Relaxed structures: BaCoF6

Films of BaCoF6 with (11-20) faces were cut to different thicknesses. Each has the bulk's composition, and bare surfaces. Indices refer to the conventional cell of the ordered crystal (R-3m). The in-plane lattice was held at the bulk's, and all atoms relaxed.

The (11-20) surface of BaCoF6 (R-3m), 3.6 Å film, spin-polarized, relaxed in r2SCAN:
8
Lattice="4.8786 0.0271 0 -1.4575 6.2077 0 0 0 15.4854" pbc="T T F"
F 3.51 0.806 6.476
F -0.089 5.429 6.476
Co 2.439 0.014 7.743
F 1.461 1.652 7.743
Ba -0.729 3.104 7.743
F 1.96 4.583 7.743
F 3.51 0.806 9.01
F -0.089 5.429 9.01

The (11-20) surface of BaCoF6 (R-3m), 3.6 Å film, spin-polarized, relaxed in PBEsol (doubtful):
8
Lattice="4.8054 0 0 -1.4693 6.0798 0 0 0 15.4854" pbc="T T F"
F 3.451 0.732 6.505
F -0.115 5.348 6.505
Co 2.403 0 7.743
F 1.497 1.596 7.743
Ba -0.735 3.04 7.743
F 1.839 4.484 7.743
F 3.451 0.732 8.98
F -0.115 5.348 8.98

The (11-20) surface of BaCoF6 (R-3m), 3.6 Å film, spin-polarized, relaxed in r2SCAN+rVV10:
8
Lattice="4.845 0.0287 0 -1.4451 6.1674 0 0 0 15.4854" pbc="T T F"
F 3.505 0.788 6.477
F -0.105 5.408 6.477
Co 2.422 0.014 7.743
F 1.472 1.665 7.743
Ba -0.723 3.084 7.743
F 1.927 4.531 7.743
F 3.505 0.788 9.009
F -0.105 5.408 9.009

The (11-20) surface of BaCoF6 (R-3m), 3.6 Å film, spin-polarized, relaxed in HSE06:
8
Lattice="4.9127 0.0285 0 -1.466 6.2529 0 0 0 15.4854" pbc="T T F"
F 3.479 0.857 6.482
F -0.032 5.424 6.482
Co 2.456 0.014 7.743
F 1.402 1.589 7.743
Ba -0.733 3.126 7.743
F 2.045 4.692 7.743
F 3.479 0.857 9.003
F -0.032 5.424 9.003

The (11-20) surface of BaCoF6 (R-3m), 7.3 Å film, spin-polarized, relaxed in r2SCAN:
16
Lattice="4.8786 0.0271 0 -1.4575 6.2077 0 0 0 19.1338" pbc="T T F"
F 3.588 0.786 6.388
F -0.167 5.449 6.388
Co 2.439 0.014 7.542
F 1.56 1.661 7.604
F 1.861 4.573 7.604
Ba -0.729 3.104 7.957
F 3.566 0.652 8.936
F -0.145 5.582 8.936
F 0.584 2.479 10.197
F 2.837 3.756 10.197
Ba 0 0 11.177
F 2.59 1.47 11.53
F 0.831 4.765 11.53
Co 1.711 3.117 11.592
F 0.562 2.345 12.746
F 2.859 3.89 12.746

The (11-20) surface of BaCoF6 (R-3m), 7.3 Å film, spin-polarized, relaxed in PBEsol (doubtful):
16
Lattice="4.8054 0 0 -1.4693 6.0798 0 0 0 19.1338" pbc="T T F"
F 3.512 0.651 6.469
F -0.176 5.428 6.469
Co 2.403 0 7.662
F 1.602 1.626 7.658
F 1.734 4.454 7.658
Ba -0.735 3.04 7.893
F 3.513 0.619 8.951
F -0.177 5.461 8.951
F 0.557 2.421 10.183
F 2.779 3.659 10.183
Ba 0 0 11.241
F 2.469 1.414 11.476
Co 1.668 3.04 11.472
F 0.867 4.665 11.476
F 0.558 2.389 12.665
F 2.778 3.691 12.665

The (11-20) surface of BaCoF6 (R-3m), 7.3 Å film, spin-polarized, relaxed in r2SCAN+rVV10:
16
Lattice="4.845 0.0287 0 -1.4451 6.1674 0 0 0 19.1338" pbc="T T F"
F 3.577 0.776 6.399
F -0.178 5.42 6.399
Co 2.422 0.014 7.553
F 1.555 1.666 7.614
F 1.845 4.53 7.614
Ba -0.723 3.084 7.949
F 3.548 0.647 8.945
F -0.148 5.549 8.945
F 0.575 2.465 10.188
F 2.825 3.731 10.188
Ba 0 0 11.184
F 2.567 1.446 11.52
F 0.833 4.75 11.52
Co 1.7 3.098 11.581
F 0.545 2.336 12.735
F 2.855 3.86 12.735

The (11-20) surface of BaCoF6 (R-3m), 7.3 Å film, spin-polarized, relaxed in HSE06:
16
Lattice="4.9127 0.0285 0 -1.466 6.2529 0 0 0 19.1338" pbc="T T F"
F 3.574 0.811 6.369
F -0.127 5.471 6.369
Co 2.456 0.014 7.512
F 1.546 1.632 7.589
F 1.901 4.65 7.589
Ba -0.733 3.126 7.988
F 3.57 0.671 8.907
F -0.123 5.611 8.907
F 0.61 2.484 10.227
F 2.837 3.797 10.227
Ba 0 0 11.146
F 2.634 1.523 11.545
F 0.813 4.758 11.545
Co 1.723 3.141 11.622
F 0.606 2.344 12.765
F 2.841 3.937 12.765

The (11-20) surface of BaCoF6 (R-3m), 10.9 Å film, spin-polarized, relaxed in r2SCAN:
24
Lattice="4.8786 0.0271 0 -1.4575 6.2077 0 0 0 22.7822" pbc="T T F"
F 3.586 0.768 6.414
F -0.164 5.466 6.414
Co 2.439 0.014 7.601
F 1.579 1.683 7.616
F 1.842 4.552 7.616
Ba -0.729 3.104 7.825
F 3.578 0.641 8.961
F -0.156 5.594 8.961
F 0.531 2.487 10.113
F 2.89 3.747 10.113
Ba 0 0 11.391
F 2.491 1.452 11.391
Co 1.711 3.117 11.391
F 0.93 4.783 11.391
F 0.531 2.487 12.669
F 2.89 3.747 12.669
F 3.578 0.641 13.821
F -0.156 5.594 13.821
Ba -0.729 3.104 14.957
Co 2.439 0.014 15.182
F 1.579 1.683 15.166
F 1.842 4.552 15.166
F 3.586 0.768 16.369
F -0.164 5.466 16.369

The (11-20) surface of BaCoF6 (R-3m), 10.9 Å film, spin-polarized, relaxed in PBEsol (doubtful):
24
Lattice="4.8054 0 0 -1.4693 6.0798 0 0 0 22.7822" pbc="T T F"
F 3.513 0.644 6.466
F -0.177 5.436 6.466
Co 2.403 0 7.666
F 1.611 1.628 7.654
F 1.725 4.451 7.654
Ba -0.735 3.04 7.877
F 3.515 0.608 8.944
F -0.179 5.472 8.944
F 0.529 2.43 10.146
F 2.807 3.65 10.146
Ba 0 0 11.391
F 2.434 1.424 11.391
Co 1.668 3.04 11.391
F 0.902 4.656 11.391
F 0.529 2.43 12.637
F 2.807 3.65 12.637
F 3.515 0.608 13.838
F -0.179 5.472 13.838
Ba -0.735 3.04 14.906
Co 2.403 0 15.116
F 1.611 1.628 15.129
F 1.725 4.451 15.129
F 3.513 0.644 16.316
F -0.177 5.436 16.316

The (11-20) surface of BaCoF6 (R-3m), 10.9 Å film, spin-polarized, relaxed in r2SCAN+rVV10:
24
Lattice="4.845 0.0287 0 -1.4451 6.1674 0 0 0 22.7822" pbc="T T F"
F 3.575 0.757 6.436
F -0.175 5.439 6.436
Co 2.422 0.014 7.624
F 1.575 1.687 7.639
F 1.825 4.509 7.639
Ba -0.723 3.084 7.837
F 3.561 0.635 8.983
F -0.161 5.561 8.983
F 0.522 2.469 10.114
F 2.878 3.727 10.114
Ba 0 0 11.391
F 2.479 1.434 11.391
Co 1.7 3.098 11.391
F 0.921 4.762 11.391
F 0.522 2.469 12.668
F 2.878 3.727 12.668
F 3.561 0.635 13.8
F -0.161 5.561 13.8
Ba -0.723 3.084 14.945
F 1.575 1.687 15.143
F 1.825 4.509 15.143
Co 2.422 0.014 15.158
F 3.575 0.757 16.346
F -0.175 5.439 16.346
